Relaxed crystal structures

Sc3AsO6 (P-3m1), relaxed in r2SCAN+rVV10:
{"group": "P-3m1", "cell": {"a": 3.413, "c": 12.287}, "sites": [["Sc", "1a", 0, 0, 0], ["Sc", "2d", "1/3", "2/3", 0.2454], ["As", "1b", 0, 0, 0.5], ["O", "2c", 0, 0, 0.2443], ["O", "2d", "1/3", "2/3", 0.0765], ["O", "2d", "1/3", "2/3", 0.4176]]}

Sc3AsO6 (P21/m), relaxed in r2SCAN+rVV10:
{"group": "P2_1/m", "cell": {"a": 4.045, "b": 9.473, "c": 7.373, "beta": 103.9}, "sites": [["Sc", "2e", 0.8112, 0.25, 0.0817], ["Sc", "4f", 0.807, 0.5727, 0.1592], ["As", "2e", 0.7206, 0.25, 0.4536], ["O", "2e", 0.2768, 0.25, 0.0202], ["O", "4f", 0.2775, 0.5712, 0.0828], ["O", "4f", 0.8558, 0.113, 0.3163], ["O", "2e", 0.9317, 0.75, 0.3469]]}

Sc3AsO6 (R-3), relaxed in r2SCAN+rVV10:
{"group": "R-3", "cell": {"a": 5.263, "c": 32.655}, "sites": [["Sc", "6c", 0, 0, 0.3216], ["Sc", "6c", 0, 0, 0.066], ["Sc", "6c", 0, 0, 0.4129], ["As", "6c", 0, 0, 0.2026], ["O", "18f", 0.6391, 0.6814, 0.0355], ["O", "18f", 0.9621, 0.6432, 0.1051]]}

Sc3AsO6 (P-1), relaxed in r2SCAN+rVV10:
{"group": "P-1", "cell": {"a": 9.937, "b": 9.76, "c": 11.538, "alpha": 77.82, "beta": 78.84, "gamma": 89.94}, "sites": [["Sc", "1a", 0, 0, 0], ["Sc", "1c", 0, 0.5, 0], ["Sc", "1d", 0.5, 0, 0], ["Sc", "1e", 0.5, 0.5, 0], ["Sc", "2i", 0.714, 0.7502, -0.0003], ["Sc", "2i", 0.214, 0.7499, 0.0002], ["Sc", "2i", 0.9508, 0.658, 0.2235], ["Sc", "2i", 0.4487, 0.2307, 0.2241], ["Sc", "2i", 0.4515, 0.7312, 0.2209], ["Sc", "2i", 0.9496, 0.1584, 0.221], ["Sc", "2i", 0.6938, 0.936, 0.256], ["Sc", "2i", 0.192, 0.4357, 0.2551], ["Sc", "2i", 0.7073, 0.4534, 0.1879], ["Sc", "2i", 0.2084, 0.9535, 0.1873], ["As", "2i", 0.397, 0.4026, 0.4146], ["As", "2i", 0.9132, 0.3917, 0.4138], ["As", "2i", 0.9011, 0.899, 0.4155], ["As", "2i", 0.4162, 0.8944, 0.4147], ["O", "2i", 0.8319, 0.0646, 0.1178], ["O", "2i", 0.6157, 0.8766, 0.1178], ["O", "2i", 0.3321, 0.3757, 0.1188], ["O", "2i", 0.1146, 0.5652, 0.1185], ["O", "2i", 0.1119, 0.1216, 0.0854], ["O", "2i", 0.35, 0.8355, 0.0859], ["O", "2i", 0.6109, 0.3346, 0.0876], ["O", "2i", 0.8495, 0.6219, 0.0871], ["O", "2i", 0.0694, 0.8358, 0.1224], ["O", "2i", 0.3759, 0.1033, 0.1224], ["O", "2i", 0.5698, 0.6032, 0.1213], ["O", "2i", 0.8751, 0.3363, 0.1213], ["O", "2i", 0.5471, 0.3575, 0.321], ["O", "2i", 0.8075, 0.4853, 0.3192], ["O", "2i", 0.0503, 0.9876, 0.3182], ["O", "2i", 0.3093, 0.8555, 0.3189], ["O", "2i", 0.2961, 0.28, 0.3655], ["O", "2i", 0.0387, 0.5362, 0.3646], ["O", "2i", 0.7976, 0.0415, 0.3619], ["O", "2i", 0.5429, 0.7775, 0.3612], ["O", "2i", 0.3399, 0.548, 0.3101], ["O", "2i", 1.0178, 0.298, 0.3102], ["O", "2i", 0.8433, 0.7975, 0.3173], ["O", "2i", 0.5174, 0.0447, 0.3144]]}

Sc3AsO6 (P-1), relaxed in r2SCAN+rVV10:
{"group": "P-1", "cell": {"a": 9.769, "b": 9.911, "c": 11.561, "alpha": 78.44, "beta": 79.78, "gamma": 89.97}, "sites": [["Sc", "2i", 0.2504, 0.9671, 0.0002], ["Sc", "2i", 0.2493, 0.467, 0.001], ["Sc", "2i", 0.994, 0.7427, 0.0289], ["Sc", "2i", 0.4936, 0.2426, 0.0303], ["Sc", "2i", 0.2054, 0.2037, 0.2206], ["Sc", "2i", 0.7026, 0.1939, 0.2198], ["Sc", "2i", 0.2028, 0.7035, 0.2185], ["Sc", "2i", 0.7058, 0.6938, 0.218], ["Sc", "2i", 0.918, 0.9493, 0.2203], ["Sc", "2i", 0.4175, 0.9469, 0.222], ["Sc", "2i", 0.9887, 0.4469, 0.2236], ["Sc", "2i", 0.4901, 0.4501, 0.22], ["As", "2i", 0.1686, 0.4537, 0.4101], ["As", "2i", 0.6641, 0.8536, 0.4091], ["As", "2i", 0.662, 0.357, 0.4107], ["As", "2i", 0.1604, 0.9508, 0.4095], ["O", "2i", 0.0836, 0.3222, 0.1091], ["O", "2i", 0.87, 0.1279, 0.1076], ["O", "2i", 0.5854, 0.6279, 0.1063], ["O", "2i", 0.371, 0.8225, 0.1072], ["O", "2i", 0.3559, 0.3595, 0.1332], ["O", "2i", 0.5881, 0.0779, 0.1333], ["O", "2i", 0.8563, 0.5771, 0.1324], ["O", "2i", 0.0883, 0.8599, 0.1318], ["O", "2i", 0.3254, 0.0975, 0.0968], ["O", "2i", 0.6351, 0.3575, 0.0946], ["O", "2i", 0.8259, 0.8574, 0.0941], ["O", "2i", 0.1334, 0.5973, 0.0965], ["O", "2i", 0.0484, 0.5677, 0.3406], ["O", "2i", 0.8131, 0.7739, 0.3362], ["O", "2i", 0.5466, 0.2751, 0.3371], ["O", "2i", 0.3092, 0.066, 0.3409], ["O", "2i", 0.3144, 0.5357, 0.2985], ["O", "2i", 0.5609, 0.8238, 0.3005], ["O", "2i", 0.8121, 0.3249, 0.3044], ["O", "2i", 0.0602, 0.0347, 0.3], ["O", "2i", 0.1216, 0.3227, 0.339], ["O", "2i", 0.7374, 0.0189, 0.3366], ["O", "2i", 0.6193, 0.521, 0.3364], ["O", "2i", 0.2373, 0.823, 0.3351]]}

Sc3AsO6 (Pbca), relaxed in r2SCAN+rVV10:
{"group": "Pbca", "cell": {"a": 9.98, "b": 9.76, "c": 10.12}, "sites": [["Sc", "8c", 0.9641, -0.0038, 0.2487], ["Sc", "8c", 0.2385, 0.9684, -0.0097], ["Sc", "8c", 0.0085, 0.2567, 0.9695], ["As", "8c", 0.2602, 0.2542, 0.2242], ["O", "8c", 0.1287, 0.3404, 0.1216], ["O", "8c", 0.3799, 0.3802, 0.1572], ["O", "8c", 0.3352, 0.1237, 0.1103], ["O", "8c", 0.4153, 0.142, 0.3871], ["O", "8c", 0.1036, 0.074, 0.3733], ["O", "8c", 0.1392, 0.3804, 0.3994]]}

Sc3AsO6 (P21/c), relaxed in r2SCAN+rVV10:
{"group": "P2_1/c", "cell": {"a": 9.871, "b": 9.883, "c": 10.016, "beta": 86.42}, "sites": [["Sc", "4e", 0.2499, 0.2482, 0.2627], ["Sc", "4e", 0.2607, 0.7467, 0.2656], ["Sc", "4e", 0.2548, 0.9693, 0.0109], ["Sc", "4e", 0.2563, 0.4716, 0.0178], ["Sc", "4e", 0.4967, 0.2528, 0.5329], ["Sc", "4e", 0.4648, -0.0013, 0.2539], ["As", "4e", 0.9846, 0.2414, 0.958], ["As", "4e", 0.9952, 0.9943, 0.2627], ["O", "4e", 0.1375, 0.0484, 0.3528], ["O", "4e", 0.1141, 0.875, 0.1654], ["O", "4e", 0.1434, 0.1377, 0.9312], ["O", "4e", 0.2051, 0.8792, 0.6325], ["O", "4e", 0.0962, 0.1413, 0.6446], ["O", "4e", 0.1247, 0.8302, 0.9172], ["O", "4e", 0.376, 0.383, 0.1673], ["O", "4e", 0.3846, 0.6026, 0.359], ["O", "4e", 0.3415, 0.1194, 0.1207], ["O", "4e", 0.3634, 0.8801, 0.4], ["O", "4e", 0.3886, 0.1589, 0.3863], ["O", "4e", 0.3928, 0.8542, 0.125]]}

Sc3AsO6 (P3), relaxed in r2SCAN+rVV10:
{"group": "P3", "cell": {"a": 5.306, "c": 42.761}, "sites": [["Sc", "1a", 0, 0, 0.034], ["Sc", "1b", "1/3", "2/3", 0.0233], ["Sc", "1b", "1/3", "2/3", 0.0925], ["Sc", "1c", "2/3", "1/3", 0.0762], ["Sc", "1a", 0, 0, 0.1318], ["Sc", "1c", "2/3", "1/3", 0.1469], ["Sc", "1a", 0, 0, 0.2022], ["Sc", "1b", "1/3", "2/3", 0.1874], ["Sc", "1b", "1/3", "2/3", 0.2578], ["Sc", "1c", "2/3", "1/3", 0.2428], ["Sc", "1a", 0, 0, 0.2982], ["Sc", "1c", "2/3", "1/3", 0.3132], ["Sc", "1a", 0, 0, 0.3686], ["Sc", "1b", "1/3", "2/3", 0.3537], ["Sc", "1b", "1/3", "2/3", 0.4241], ["Sc", "1c", "2/3", "1/3", 0.4091], ["Sc", "1a", 0, 0, 0.4647], ["Sc", "1c", "2/3", "1/3", 0.4794], ["Sc", "1a", 0, 0, 0.5352], ["Sc", "1b", "1/3", "2/3", 0.5199], ["Sc", "1b", "1/3", "2/3", 0.591], ["Sc", "1c", "2/3", "1/3", 0.5741], ["Sc", "1a", 0, 0, 0.6327], ["Sc", "1c", "2/3", "1/3", 0.6431], ["As", "1c", "2/3", "1/3", 0.9848], ["As", "1b", "1/3", "2/3", 0.6811], ["As", "1a", 0, 0, 0.7519], ["As", "1c", "2/3", "1/3", 0.752], ["As", "1b", "1/3", "2/3", 0.8416], ["As", "1c", "2/3", "1/3", 0.8415], ["As", "1a", 0, 0, 0.9313], ["As", "1b", "1/3", "2/3", 0.9307], ["O", "3d", 0.3574, 0.0387, 0.0032], ["O", "3d", 0.0408, 0.6805, 0.0561], ["O", "3d", 0.963, 0.3324, 0.1107], ["O", "3d", 0.6998, -0.0021, 0.166], ["O", "3d", 0.6325, 0.6658, 0.2215], ["O", "3d", 0.3669, 0.3326, 0.2769], ["O", "3d", 0.2989, -0.0008, 0.3323], ["O", "3d", 0.0335, 0.6657, 0.3878], ["O", "3d", 0.9658, 0.3325, 0.4432], ["O", "3d", 0.7011, 0.0004, 0.4987], ["O", "3d", 0.6301, 0.6663, 0.554], ["O", "3d", 0.3591, 0.3171, 0.6085], ["O", "3d", 0.0407, 0.3599, 0.6608], ["O", "3d", 0.85, 0.6668, 0.7302], ["O", "3d", 0.4986, -0.0003, 0.8198], ["O", "3d", 0.1633, 0.3321, 0.9093]]}

Sc3AsO6 (P-1), relaxed in r2SCAN+rVV10:
{"group": "P-1", "cell": {"a": 5.389, "b": 5.018, "c": 10.614, "alpha": 72.7, "beta": 74.11, "gamma": 92.16}, "sites": [["Sc", "1a", 0, 0, 0], ["Sc", "1e", 0.5, 0.5, 0], ["Sc", "2i", 0.3252, 0.8154, 0.22], ["Sc", "2i", 0.7976, 0.411, 0.2208], ["As", "2i", 0.7717, 0.7723, 0.3974], ["O", "2i", 0.4925, 0.1998, 0.1908], ["O", "2i", 0.1514, 0.6439, 0.0888], ["O", "2i", 0.6616, 0.7485, 0.0829], ["O", "2i", -0.0408, 0.0303, 0.2195], ["O", "2i", -0.0183, 0.5258, 0.3642], ["O", "2i", 0.5255, 0.6057, 0.3537]]}

Sc3AsO6 (P21/c), relaxed in r2SCAN+rVV10:
{"group": "P2_1/c", "cell": {"a": 11.971, "b": 9.749, "c": 9.921, "beta": 102.14}, "sites": [["Sc", "4e", 0.0001, 0.2502, 0.9675], ["Sc", "4e", 0.0283, 0, 0.7571], ["Sc", "4e", 0.2089, 0.2512, 0.3084], ["Sc", "4e", 0.2089, 0.7488, 0.2975], ["Sc", "4e", 0.2107, 0.9644, 0.0541], ["Sc", "4e", 0.2115, 0.4644, 0.0531], ["As", "4e", 0.3896, 0.2512, 0.6477], ["As", "4e", 0.3898, 0.7506, 0.0497], ["O", "4e", 0.1023, 0.1062, 0.3739], ["O", "4e", 0.1021, 0.8934, 0.1782], ["O", "4e", 0.1262, 0.3837, 0.4231], ["O", "4e", 0.1264, 0.6163, 0.1409], ["O", "4e", 0.0916, 0.3454, 0.1437], ["O", "4e", 0.091, 0.6548, 0.4025], ["O", "4e", 0.3235, 0.1181, 0.73], ["O", "4e", 0.3223, 0.883, 0.934], ["O", "4e", 0.2873, 0.3767, 0.6785], ["O", "4e", 0.2881, 0.6239, 0.9678], ["O", "4e", 0.3189, 0.1911, 0.484], ["O", "4e", 0.3194, 0.8097, 0.1783]]}

Sc3AsO6 (P-1), relaxed in r2SCAN+rVV10:
{"group": "P-1", "cell": {"a": 7.872, "b": 7.925, "c": 8.745, "alpha": 67.25, "beta": 86.1, "gamma": 74.32}, "sites": [["Sc", "2i", 0.0359, 0.1078, 0.1226], ["Sc", "2i", 0.2227, 0.4506, 0.1125], ["Sc", "2i", 0.3207, 0.59, 0.3969], ["Sc", "2i", 0.3783, 0.7017, 0.7143], ["Sc", "2i", 0.3788, 0.8329, 0.0177], ["Sc", "2i", 0.422, 0.9736, 0.3476], ["As", "2i", 0.0537, 0.2681, 0.4527], ["As", "2i", 0.1987, 0.2659, 0.7871], ["O", "2i", 0.1158, 0.352, 0.9507], ["O", "2i", 0.1195, 0.0581, 0.9008], ["O", "2i", 0.1273, 0.4799, 0.3414], ["O", "2i", 0.1313, 0.1889, 0.2896], ["O", "2i", 0.1771, 0.6485, 0.6009], ["O", "2i", 0.2171, 0.7065, 0.9157], ["O", "2i", 0.2491, 0.8764, 0.227], ["O", "2i", 0.3537, 0.9769, 0.5765], ["O", "2i", 0.4161, 0.124, 0.8614], ["O", "2i", 0.4282, 0.5543, 0.1848], ["O", "2i", 0.4427, 0.2326, 0.1521], ["O", "2i", 0.4983, 0.3243, 0.5095]]}
